Relaxed structures: amorphous SiO2/HfO2 with an oxide layer of 75% Eu and 25% P

Each slab has the added oxide between SiO2 below and HfO2 above. Learned potentials melted, quenched and relaxed it. DFT then relaxed only its middle, for up to 12 steps.

A slab (Eu6Hf24O110P2Si24), relaxed in r2SCAN:
166
Lattice="10.5 0 0 0 10.5 0 0 0 30" pbc="T T F"
O 3.967 4.629 5.436
O 3.258 1.998 5.671
O 1.226 3.705 5.727
O 4.621 7.228 5.769
Si 2.859 3.557 6.031
O 6.643 5.344 6.099
Si 5.016 5.669 6.183
O 6.356 9.007 6.433
O 9.648 1.973 6.5
O 9.304 4.615 6.479
O 8.404 7.239 6.537
O 3.869 9.921 6.488
Si 10.417 3.417 6.71
Si 4.815 8.59 6.703
O 8.76 9.915 6.66
Si 3.644 0.997 6.918
Si 8.084 5.656 6.864
Si 7.81 8.662 7.065
Si 8.967 0.831 7.448
O 5.014 1.647 7.507
O 2.965 3.715 7.642
O 4.716 5.544 7.761
O 7.546 1.38 8.006
O 2.458 1.23 8.06
O 0.539 3.223 8.229
O 4.599 8.04 8.232
O 2.336 6.853 8.416
O 8.011 5.58 8.492
Si 2.073 2.758 8.595
O 9.85 0.458 8.743
Si 6.07 1.26 8.654
Si 3.93 6.607 8.659
O 7.625 8.585 8.698
O 5.637 10.237 9.022
O 10.43 6.488 9.216
O 0.984 8.976 9.308
Si 1.242 7.384 9.533
Si 9.121 5.579 9.681
O 5.774 2.373 9.767
Si 6.716 9.279 9.83
Si 0.201 10.219 9.935
O 2.405 3.282 10.111
O 9.135 3.947 10.129
O 4.253 6.465 10.228
O 1.221 0.692 10.806
O 6.263 8.05 10.776
O 7.377 10.367 10.838
O 8.564 6.244 11.049
O 1.659 7.223 11.042
Si 4.796 7.604 11.249
O 9.765 9.662 11.154
Si 5.601 2.529 11.347
O 4.043 9.084 11.347
Si 8.634 3.169 11.484
O 9.084 1.635 11.642
Si 2.773 3.68 11.655
O 7.03 3.106 11.822
O 4.41 3.553 11.801
Si 8.618 0.055 11.884
O 5.181 1.075 11.927
Si 1.492 1.002 12.395
Si 4.358 10.283 12.417
O 1.92 2.577 12.524
O 9.258 4.199 12.648
O 2.279 4.92 12.564
Si 8.449 5.693 12.561
O 4.549 6.971 12.696
O 2.879 0.274 12.887
O 6.991 5.524 13.098
Eu 2.24 7.232 13.075
O 9.271 6.784 13.445
O 8.299 10.066 13.392
O 0.371 0.898 13.518
O 5.021 9.674 13.753
Eu 5.23 5.608 14.237
O 1.536 8.952 14.206
Eu 0.934 3.971 14.347
O 0.859 6.253 14.549
P 9.86 6.466 14.884
Eu 6.792 9.23 15.035
Eu 10.263 9.87 15.008
O 3.769 3.994 15.084
O 3.534 6.974 15.248
O 9.438 5.09 15.344
Eu 3.189 9.905 15.344
O 4.266 1.488 15.414
O 6.626 6.982 15.593
O 1.95 2.426 15.714
O 9.544 7.723 15.658
P 3.455 2.682 15.863
O 8.051 0.137 16.344
O 5.049 9.343 16.539
O 1.632 4.838 16.673
O 1.334 10.037 16.682
Hf 3.226 6.004 16.861
O 5.21 5.371 17.056
Si 6.572 6.362 17.071
O 3.765 3.002 17.379
O 7.718 5.444 17.703
Hf 7.912 0.922 18.09
O 9.983 2.811 18.174
O 3.48 7.468 18.242
O 6.412 7.534 18.218
O 6.975 2.863 18.313
Hf 1.415 3.708 18.288
O 0.089 8.082 18.547
Hf 5.024 9.133 18.459
O 1.677 1.656 18.556
Hf 1.078 9.746 18.579
Hf 5.164 3.764 18.731
O 9.672 0.23 18.841
Hf 8.672 4.122 18.911
O 6.483 10.404 18.855
O 3.032 4.927 18.965
O 3.358 10.137 18.965
O 0.105 5.09 19.098
O 5.421 5.377 19.899
Hf 10.214 6.863 20.025
Hf 2.976 1.272 20.085
Hf 10.439 1.652 20.086
O 4.578 2.567 20.146
Hf 3.454 6.587 20.076
Hf 6.922 6.823 20.142
O 8.423 5.531 20.3
O 5.032 7.963 20.45
O 1.294 0.118 20.499
O 8.749 2.745 20.462
O 1.657 7.461 20.514
O 8.519 8.022 20.528
O 1.54 2.899 20.555
O 3.292 1.544 22.18
O 6.788 1.546 22.179
O 10.287 1.543 22.176
O 3.291 6.794 22.179
O 6.784 6.794 22.18
O 10.29 6.793 22.176
O 3.292 4.071 22.371
O 6.786 4.072 22.373
O 10.291 4.069 22.371
O 3.292 9.32 22.372
O 6.787 9.322 22.37
O 10.289 9.321 22.371
Hf 1.541 2.955 22.659
Hf 5.039 2.954 22.663
Hf 8.538 2.955 22.66
Hf 1.54 8.206 22.657
Hf 5.04 8.204 22.661
Hf 8.539 8.206 22.66
Hf 3.292 0.29 23.763
Hf 6.79 0.291 23.762
Hf 10.29 0.293 23.76
Hf 3.291 5.54 23.762
Hf 6.788 5.54 23.764
Hf 10.291 5.541 23.759
O 1.536 1.586 24.133
O 5.043 1.585 24.139
O 8.542 1.585 24.135
O 1.537 6.835 24.129
O 5.039 6.833 24.137
O 8.541 6.832 24.13
O 1.543 4.393 24.186
O 5.038 4.39 24.194
O 8.539 4.391 24.186
O 1.542 9.645 24.184
O 5.04 9.642 24.19
O 8.539 9.643 24.186

A slab (Eu6Hf24O110P2Si24), relaxed in r2SCAN:
166
Lattice="10.5 0 0 0 10.5 0 0 0 30" pbc="T T F"
O 2.502 4.258 5.301
O 5.231 5.897 5.523
O 10.445 3.09 5.719
Si 3.899 4.96 5.95
O 7.493 2.953 6.144
O 7.966 6.501 6.179
Si 1.437 3.488 6.314
O 4.702 3.563 6.278
Si 9.06 3.06 6.66
Si 6.396 6.218 6.667
O 0.376 6.528 6.692
O 3.147 6.063 6.923
O 2.119 2.193 6.978
Si 6.14 3.351 7.027
Si 9.309 6.097 7.062
O 9.16 4.525 7.304
O 5.918 7.503 7.522
O 6.425 4.864 7.604
Si 1.668 5.991 7.613
O 9.197 1.808 7.693
O 1.319 4.409 7.674
O 5.834 2.175 8.097
O 3.481 0.656 8.343
O 5.696 10.062 8.261
Si 2.323 1.757 8.53
O 9.209 6.753 8.511
Si 6.169 8.598 8.682
Si 5.029 0.92 8.761
O 7.749 8.847 8.873
O 0.892 1.212 9.052
O 1.892 6.64 9.093
Si 9.854 1.72 9.175
O 3.011 2.767 9.637
Si 8.762 7.83 9.632
O 9.794 3.217 9.829
O 5.508 8.118 10.071
O 10.272 8.25 10.091
O 9.218 0.708 10.315
Si 0.875 7.041 10.309
O 5.047 1.152 10.368
O 0.082 5.678 10.631
Si 3.981 2.327 10.902
O 7.894 7.389 10.941
Si 10.015 4.24 11.056
O 4.984 3.548 11.315
Si 6.312 7.541 11.381
O 1.735 7.592 11.546
O 5.816 6.004 11.592
O 8.616 4.503 11.847
Si 9.513 0.614 11.919
O 3.143 5.351 11.863
Si 4.736 4.941 12.046
O 3.269 1.648 12.123
O 0.597 3.604 12.093
O 0.571 0.815 12.267
O 5.941 8.473 12.631
O 8.501 1.613 12.675
O 9.165 9.644 12.657
Eu 4.477 10.473 13.043
Si 1.685 8.061 13.078
O 2.175 9.582 13.168
Si 8.397 4.739 13.434
Si 2.966 5.467 13.494
Si 1.38 0.635 13.718
Si 0.623 3.64 13.708
O 4.537 4.971 13.742
O 0.148 7.956 13.695
O 6.07 1.248 13.87
O 2.549 6.963 13.919
Si 7.559 1.85 13.999
O 7.73 6.044 14.018
P 9.716 9.157 14.044
O 7.475 3.509 14.063
O 2.033 4.346 14.193
O 9.866 4.543 14.164
O 0.592 2.168 14.353
O 2.748 1.016 14.503
O 0.167 10.241 14.639
Eu 6.49 7.766 14.923
O 4.479 9.135 14.866
O 8.617 8.783 14.963
O 8.226 1.31 15.379
Eu 3.691 2.705 15.818
Eu 7.35 4.629 16.296
O 6.134 6.328 16.334
P 4.267 9.634 16.311
O 4.454 0.664 16.392
Eu 0.061 1.748 16.724
O 5.742 3.16 16.806
O 2.93 9.143 16.831
Eu 6.701 1.033 16.973
O 1.978 3.016 16.991
O 5.618 9.142 16.963
O 9.19 3.394 17.089
O 10.46 10.455 18.339
O 7.488 10.17 18.636
O 3.915 4.791 18.714
O 7.439 4.827 18.67
O 3.991 2.301 18.796
O 7.293 2.259 18.778
O 0.47 4.912 18.776
O 4.035 7.584 18.839
O 7.555 7.683 18.835
O 0.504 7.851 18.805
O 0.407 2.417 18.889
Hf 2.401 8.823 18.949
O 4.086 10.061 18.912
Hf 2.187 3.662 19.035
Hf 5.618 3.638 19.068
Hf 9.257 3.755 19.081
Hf 9.223 8.958 19.133
Hf 5.758 8.863 19.151
O 2.055 10.366 20.226
Hf 0.387 0.997 20.273
Hf 3.949 1.004 20.303
Hf 7.457 1.003 20.345
Hf 3.953 6.192 20.288
Hf 0.494 6.333 20.261
Hf 7.459 6.256 20.277
O 2.204 5.147 20.526
O 5.721 5.119 20.481
O 9.201 5.221 20.512
O 9.199 10.337 20.598
O 5.802 10.353 20.573
O 2.216 2.377 20.712
O 5.683 2.401 20.749
O 9.147 2.413 20.714
O 2.263 7.669 20.696
O 5.755 7.62 20.759
O 9.269 7.694 20.75
O 0.467 1.259 22.396
O 3.964 1.259 22.397
O 7.466 1.261 22.395
O 0.468 6.509 22.398
O 3.966 6.509 22.399
O 7.469 6.51 22.398
O 0.472 3.786 22.593
O 3.971 3.785 22.592
O 7.472 3.788 22.59
O 0.471 9.035 22.592
O 3.97 9.035 22.593
O 7.471 9.036 22.59
Hf 2.221 2.671 22.882
Hf 5.721 2.672 22.88
Hf 9.221 2.673 22.88
Hf 2.22 7.921 22.884
Hf 5.72 7.923 22.881
Hf 9.22 7.922 22.883
Hf 0.471 0.008 23.98
Hf 3.971 0.008 23.981
Hf 7.472 0.008 23.979
Hf 0.473 5.257 23.983
Hf 3.973 5.256 23.983
Hf 7.473 5.257 23.982
O 2.217 1.301 24.355
O 5.718 1.302 24.351
O 9.218 1.302 24.352
O 2.224 4.109 24.407
O 5.723 4.11 24.406
O 9.222 4.111 24.406
O 2.218 6.551 24.358
O 5.718 6.551 24.354
O 9.221 6.552 24.356
O 2.221 9.359 24.407
O 5.722 9.361 24.405
O 9.221 9.36 24.406

A slab (Eu6Hf24O110P2Si24), relaxed in r2SCAN:
166
Lattice="10.5 0 0 0 10.5 0 0 0 29" pbc="T T F"
O 4.016 4.548 5.019
O 1.372 5.433 5.138
O 9.2 5.596 5.091
O 5.059 8.904 5.099
O 6.581 5.103 5.225
O 3.246 7.139 5.198
O 7.426 7.683 5.264
O 7.062 10.428 5.337
O 5.934 2.507 5.383
O 8.515 2.015 5.486
O 2.529 9.743 5.477
Si 2.9 5.617 5.606
O 0.161 3.307 5.659
Si 5.436 4.038 5.69
Si 7.759 6.128 5.673
O 0.315 0.647 5.788
Si 0.003 4.905 5.812
Si 3.629 8.592 5.77
Si 6.535 8.962 5.766
Si 7.073 1.446 5.916
Si 9.963 1.967 6.188
Si 1.467 10.311 6.562
O 2.956 5.472 7.231
O 5.168 4.098 7.305
O 7.894 6.068 7.284
O 0.84 8.974 7.28
O 10.377 5.223 7.411
O 3.792 8.636 7.406
O 6.391 8.9 7.405
O 7.075 1.338 7.535
O 2.117 0.875 7.635
O 9.82 1.981 7.808
O 5.305 6.587 7.765
Si 4.356 5.309 8.03
O 4.625 1.343 8.114
Si 5.158 8.145 8.147
Si 9.157 5.873 8.264
Si 10.451 8.792 8.678
Si 3.146 1.294 8.771
Si 6.086 1.697 8.784
O 9.685 7.358 8.762
O 9.421 10.08 8.813
Si 9.74 1.155 9.199
O 6.579 3.206 9.212
O 2.744 2.777 9.312
O 8.8 4.781 9.364
O 4.072 4.997 9.592
O 5.144 8.328 9.719
O 3.003 0.234 9.992
Si 7.97 3.544 9.98
O 0.967 8.925 9.971
O 0.557 1.029 10.149
O 8.735 2.098 10.058
O 5.986 0.962 10.26
Si 3.46 3.732 10.38
Si 1.551 10.318 10.632
O 4.49 2.875 11.26
Si 5.1 8.004 11.313
O 7.678 4.12 11.436
O 2.352 4.336 11.485
O 5.708 6.453 11.617
Si 5.386 1.543 11.684
O 3.598 7.938 11.874
O 6.125 8.959 12.088
O 1.675 10.189 12.223
O 4.528 0.58 12.647
O 6.568 2.117 12.644
Si 7.424 3.481 12.882
P 2.604 4.468 13.027
Eu 1.715 7.907 13.02
Si 5.476 5.869 13.073
O 4.034 5.024 13.186
O 6.456 4.644 13.607
O 10.111 8.371 13.558
O 8.683 3.185 13.744
O 1.701 5.506 13.671
O 2.472 3.159 13.804
Eu 2.83 0.534 13.981
Eu 6.296 9.193 14.131
O 5.529 6.906 14.322
O 2.611 8.961 14.634
O 9.938 0.012 14.871
P 9.672 8.981 14.874
O 8.183 8.633 15.117
Eu 8.934 1.952 15.47
O 6.967 0.644 15.589
O 4.603 10.222 15.596
Hf 2.047 4.458 15.764
Eu 5.713 5.01 15.956
O 0.439 3.277 16.145
O 2.674 6.293 16.096
O 10.498 8.375 16.053
O 3.814 3.662 16.161
O 7.225 3.457 16.283
Si 5.696 0.438 16.516
Eu 3.504 8.19 16.725
O 5.853 6.903 17.466
O 5.258 1.621 17.56
O 5.864 9.745 17.686
O 9.044 1.881 17.823
O 2.086 1.801 17.929
O 2.007 4.387 17.918
O 8.901 7.132 17.948
O 1.929 9.344 17.901
O 8.882 9.655 17.981
O 5.516 4.263 18.12
O 9.102 4.357 18.067
Hf 0.042 8.477 18.053
Hf 0.299 3.027 18.212
Hf 3.718 3.012 18.214
Hf 7.408 3.187 18.237
Hf 7.278 8.24 18.256
O 3.654 6.769 19.01
O 0.506 6.822 19.172
Hf 2.066 0.31 19.384
Hf 8.98 0.511 19.446
Hf 5.436 5.822 19.397
Hf 9.052 5.75 19.443
Hf 5.438 0.363 19.501
O 7.162 1.579 19.504
Hf 2.089 5.659 19.505
O 0.267 1.526 19.624
O 3.846 1.611 19.692
O 7.156 6.892 19.735
O 0.311 4.34 19.914
O 3.728 4.325 19.901
O 7.334 4.408 19.898
O 7.188 9.545 19.917
O 0.212 9.553 19.867
O 3.816 9.627 19.897
O 2.015 0.24 21.549
O 5.518 0.239 21.547
O 2.016 5.488 21.537
O 5.518 5.489 21.537
O 9.016 5.488 21.536
O 9.014 0.239 21.552
O 2.016 2.959 21.736
O 5.513 2.96 21.737
O 9.014 2.96 21.738
O 2.016 8.214 21.741
O 5.515 8.212 21.74
O 9.016 8.213 21.742
Hf 0.266 4.074 22.018
Hf 3.765 4.073 22.02
Hf 7.264 4.075 22.019
Hf 0.266 9.327 22.034
Hf 3.766 9.325 22.031
Hf 7.265 9.326 22.032
Hf 2.015 1.49 23.131
Hf 5.515 1.488 23.13
Hf 9.014 1.492 23.132
Hf 2.015 6.735 23.123
Hf 5.515 6.735 23.123
Hf 9.015 6.734 23.123
O 0.266 0.194 23.508
O 3.769 0.191 23.505
O 7.263 0.193 23.508
O 0.265 2.636 23.548
O 7.263 2.635 23.549
O 0.265 5.439 23.493
O 3.766 5.439 23.494
O 7.268 5.44 23.493
O 3.764 2.634 23.551
O 0.265 7.88 23.552
O 3.764 7.88 23.553
O 7.263 7.88 23.552

A slab (Eu6Hf24O110P2Si24), relaxed in r2SCAN:
166
Lattice="10.5 0 0 0 10.5 0 0 0 30" pbc="T T F"
O 6.726 3.791 5.341
O 4.233 2.712 5.411
O 1.91 1.123 5.8
O 9.252 4.657 5.837
Si 5.255 3.833 6.026
O 4.84 5.424 6.004
O 0.233 6.815 6.154
O 0.331 9.541 6.176
Si 3.357 1.663 6.327
Si 7.985 3.82 6.369
O 4.16 0.255 6.555
O 8.543 8.26 6.629
O 8.288 2.269 6.687
Si 10.364 5.351 6.792
Si 10.164 8.204 6.789
Si 1.011 0.326 6.902
O 1.026 4.237 6.935
O 6.202 9.382 7.028
O 4.175 7.852 7.161
Si 4.406 6.244 7.37
Si 4.647 9.438 7.408
O 10.489 1.35 7.607
O 2.946 2.609 7.608
O 5.408 3.419 7.622
Si 7.622 9.087 7.682
O 7.623 4.59 7.759
O 3.037 5.492 7.761
Si 8.918 1.454 7.925
Si 2.288 4.052 7.936
O 8.337 10.475 8.019
O 1.908 10.267 8.126
O 9.9 5.67 8.324
O 10.433 8.205 8.403
Si 6.268 4.406 8.612
O 5.475 5.844 8.579
O 4.267 9.809 8.949
O 7.386 8.302 9.067
O 8.599 2.178 9.323
Si 10.288 6.881 9.33
O 1.841 3.876 9.49
Si 2.807 10.324 9.471
O 6.562 3.751 10.039
O 2.949 1.228 10.184
O 1.105 6.555 10.245
O 9.087 7.033 10.428
O 2.253 9.222 10.525
Si 7.79 2.702 10.647
Si 7.754 7.95 10.57
Eu 4.553 2.465 10.935
Eu 0.649 3.49 11.305
O 6.484 7.186 11.253
O 6.735 1.736 11.4
O 7.967 9.31 11.437
O 8.925 3.287 11.577
Si 1.529 6.306 11.809
O 2.852 5.311 11.939
O 4.334 8.668 12.048
Si 2.732 8.963 12.048
O 4.991 3.905 12.543
O 0.369 5.446 12.527
Si 5.546 7.687 12.5
O 1.953 2.361 12.608
O 1.897 7.673 12.575
O 4.408 1.296 12.806
O 2.33 10.195 12.994
Si 4.043 5.065 13.067
Si 8.045 9.166 13.072
O 4.868 6.443 13.248
Si 2.848 1.205 13.256
O 9.31 8.272 13.387
O 6.584 8.425 13.512
Eu 6.525 1.786 13.686
O 7.894 0.01 13.957
Eu 9.835 6.481 14.427
O 3.436 4.703 14.555
O 2.864 1.386 14.914
O 5.454 0.333 15.282
O 7.897 2.569 15.291
O 4.968 2.79 15.484
O 10.278 3.409 15.587
O 8.403 5.025 15.566
Si 4.287 1.313 15.76
Si 4.39 4.306 15.824
O 8.183 7.583 15.785
O 0.945 6.321 15.866
P 8.8 3.572 15.953
O 5.638 5.261 15.976
Eu 7.18 9.544 16.121
O 0.323 8.96 16.259
Eu 1.576 2.73 16.642
Hf 7.059 6.359 16.778
O 0.612 0.841 17.069
O 3.724 1.179 17.24
O 3.528 4.153 17.215
O 3.215 7.929 17.233
O 5.978 7.957 17.213
Hf 1.322 7.484 17.282
P 10.416 10.029 17.3
O 8.915 10.149 17.414
O 8.667 3.509 17.5
O 7.992 6.005 18.523
O 0.616 3.294 18.607
O 0.536 9.33 18.58
O 0.394 6.194 18.683
Hf 4.505 8.148 18.709
O 5.871 9.912 18.752
O 5.749 2.731 18.861
O 5.246 6.125 18.934
Hf 9.533 4.65 18.962
Hf 4.548 0.969 19.081
Hf 4.36 4.273 19.207
O 3.243 2.415 19.625
O 3.335 9.979 19.582
O 2.686 7.616 19.755
O 2.721 4.734 20.233
O 8.051 0.964 20.283
O 8.117 4.305 20.346
Hf 6.854 6.336 20.302
O 7.978 7.996 20.331
Hf 1.533 9.584 20.345
Hf 1.481 2.869 20.351
Hf 1.437 6.295 20.434
Hf 7.056 9.72 20.421
Hf 7.001 2.618 20.456
O 0.796 0.966 20.732
O 0.198 4.518 20.838
O 5.5 8.005 20.756
O 5.536 1.001 20.909
O 5.562 4.43 20.881
O 0.404 8.004 20.956
O 1.504 2.741 22.498
O 6.753 2.744 22.497
O 1.501 6.231 22.499
O 6.752 6.234 22.499
O 1.499 9.732 22.495
O 6.749 9.737 22.494
O 4.226 2.734 22.698
O 9.474 2.735 22.692
O 4.223 6.232 22.699
O 9.474 6.234 22.695
O 4.221 9.73 22.692
O 9.473 9.736 22.686
Hf 0.087 0.985 22.978
Hf 5.335 0.982 22.98
Hf 0.09 4.485 22.982
Hf 5.34 4.484 22.986
Hf 0.086 7.984 22.979
Hf 5.335 7.982 22.982
Hf 2.751 2.731 24.085
Hf 8.002 2.733 24.082
Hf 2.75 6.229 24.087
Hf 8.001 6.234 24.084
Hf 2.749 9.728 24.083
Hf 8.001 9.734 24.078
O 1.453 0.986 24.452
O 3.894 0.976 24.505
O 6.704 0.988 24.451
O 9.146 0.982 24.503
O 1.456 4.484 24.46
O 3.899 4.48 24.511
O 6.707 4.487 24.461
O 9.149 4.482 24.505
O 1.453 7.981 24.454
O 3.894 7.981 24.509
O 6.705 7.989 24.453
O 9.146 7.987 24.504

A slab (Eu6Hf24O110P2Si24), relaxed in r2SCAN:
166
Lattice="10.5 0 0 0 10.5 0 0 0 30" pbc="T T F"
O 2.177 1.953 5.204
O 4.917 3.121 5.466
O 10.025 1.533 5.622
O 7.594 2.522 5.718
O 1.139 9.95 5.724
O 7.888 10.375 5.851
Si 1.027 1.058 5.982
Si 3.613 2.255 5.977
O 4.228 0.771 6.151
O 7.317 7.693 6.248
Si 8.544 1.323 6.267
Si 6.32 3.353 6.303
O 6.665 4.953 6.31
O 0.892 7.412 6.463
O 9.104 5.886 6.583
O 3.289 8.769 6.602
O 0.946 4.78 6.805
Si 1.653 8.799 6.771
Si 7.544 6.204 6.89
Si 7.343 9.203 6.851
Si 0.102 6.146 7.112
Si 4.272 9.977 7.12
O 5.803 9.532 7.243
O 3.107 3.1 7.277
O 1.308 1.248 7.588
O 6.145 2.661 7.781
Si 2.081 4.221 7.812
O 8.712 1.345 7.911
O 8.376 9.32 8.131
O 3.034 5.487 8.168
O 1.35 9.315 8.313
O 3.615 0.023 8.505
O 7.179 6.339 8.469
Si 2.012 0.276 8.699
O 10.498 6.438 8.692
Si 8.544 0.18 9.035
O 1.441 3.851 9.248
O 5.149 4.425 9.173
Si 5.899 3.022 9.332
Si 4.028 5.507 9.407
O 4.765 6.915 9.566
Si 6.382 6.879 9.783
O 7.183 0.42 9.867
O 7.27 3.35 10.103
O 9.695 10.282 10.125
O 1.784 0.888 10.176
O 4.999 2.055 10.249
Si 10.095 6.285 10.236
O 6.626 8.396 10.19
O 9.079 5.07 10.473
Si 1.746 4.451 10.735
O 9.43 7.667 10.696
O 3.277 5.099 10.806
O 6.67 5.846 11.029
Si 6.751 9.791 10.973
Si 7.708 4.548 11.096
O 0.891 5.782 11.066
Si 9.462 9.168 11.311
Si 4.934 1.393 11.745
Si 1.864 1.565 11.685
O 1.619 3.199 11.679
O 5.446 10.341 11.697
O 8.018 9.557 11.966
O 3.406 1.402 12.196
O 0.08 9.062 12.457
O 7.814 3.975 12.589
O 0.819 1.078 12.756
O 5.936 2.112 12.793
Eu 4.172 6.18 12.995
O 3.593 8.204 13.06
Si 6.666 3.361 13.605
O 0.824 7.111 13.824
O 5.613 4.532 13.857
P 0.034 8.39 13.883
O 2.828 5.01 14.176
O 9.116 8.322 14.404
O 0.706 9.439 14.827
Eu 0.636 1.357 14.896
O 7.289 2.715 14.953
Eu 3.064 8.653 15.005
O 2.794 0.481 15.257
O 10.081 3.36 15.333
Eu 0.982 5.215 15.346
O 4.615 6.852 15.271
Eu 6.543 0.436 15.692
O 9.069 0.664 15.779
O 4.752 2.026 15.808
Eu 4.406 4.552 15.844
O 2.383 2.749 16.01
O 4.956 9.408 15.99
P 3.341 1.565 16.195
O 0.279 7.396 16.362
O 7.506 8.937 16.485
Hf 9.512 9.14 16.468
Hf 8.671 2.639 16.561
Hf 5.898 7.715 16.577
O 6.626 5.809 16.686
O 2.624 5.433 16.881
O 7.146 1.444 17.544
O 3.35 1.032 17.628
O 10.408 5.233 17.673
O 0.216 10.064 17.727
O 10.225 2.255 17.898
Si 0.099 6.817 17.86
O 8.146 4.014 18.09
O 9.258 7.649 18.309
O 4.744 4.495 18.353
Hf 6.586 5.229 18.547
O 5.423 7.278 18.486
O 1.554 7.086 18.6
Hf 2.913 5.241 18.795
Hf 10.078 3.828 19.094
O 5.363 10.044 19.246
Hf 10.275 0.573 19.391
O 1.584 3.983 19.406
O 8.462 10.054 19.37
Hf 6.93 0.863 19.455
Hf 3.634 0.683 19.576
O 5.161 2.017 19.83
O 1.661 1.349 19.885
O 8.751 2.14 19.866
O 7.209 6.143 20.249
Hf 5.131 8.204 20.239
O 3.207 9.203 20.219
Hf 8.705 8.085 20.281
O 3.398 6.461 20.401
Hf 1.604 7.978 20.375
O 0.053 9.171 20.425
O 10.356 6.416 20.469
O 6.901 8.698 20.8
O 10.332 3.736 21.207
O 3.427 3.747 21.307
O 6.893 3.735 21.32
O 3.471 1.247 21.591
O 6.954 1.209 21.566
O 10.344 1.236 21.608
Hf 1.678 2.636 21.61
Hf 8.612 2.705 21.847
Hf 5.156 2.756 21.784
O 5.151 7.155 22.148
O 1.649 7.156 22.154
O 8.663 7.152 22.152
Hf 3.421 5.622 22.35
Hf 6.926 5.619 22.35
Hf 10.421 5.618 22.352
O 1.67 4.633 22.849
O 5.171 4.635 22.847
O 1.654 9.726 22.83
O 5.159 9.728 22.818
O 8.654 9.722 22.833
O 8.669 4.629 22.858
Hf 3.401 0.327 23.367
Hf 6.902 0.327 23.379
Hf 10.4 0.325 23.377
O 1.66 1.663 23.532
O 5.158 1.663 23.535
O 8.661 1.659 23.55
Hf 1.657 8.058 23.959
Hf 5.157 8.063 23.954
Hf 8.66 8.055 23.96
O 3.41 6.808 24.091
O 6.911 6.81 24.088
O 10.411 6.804 24.097
O 3.413 9.249 24.67
O 6.9 9.248 24.679
O 10.406 9.245 24.679
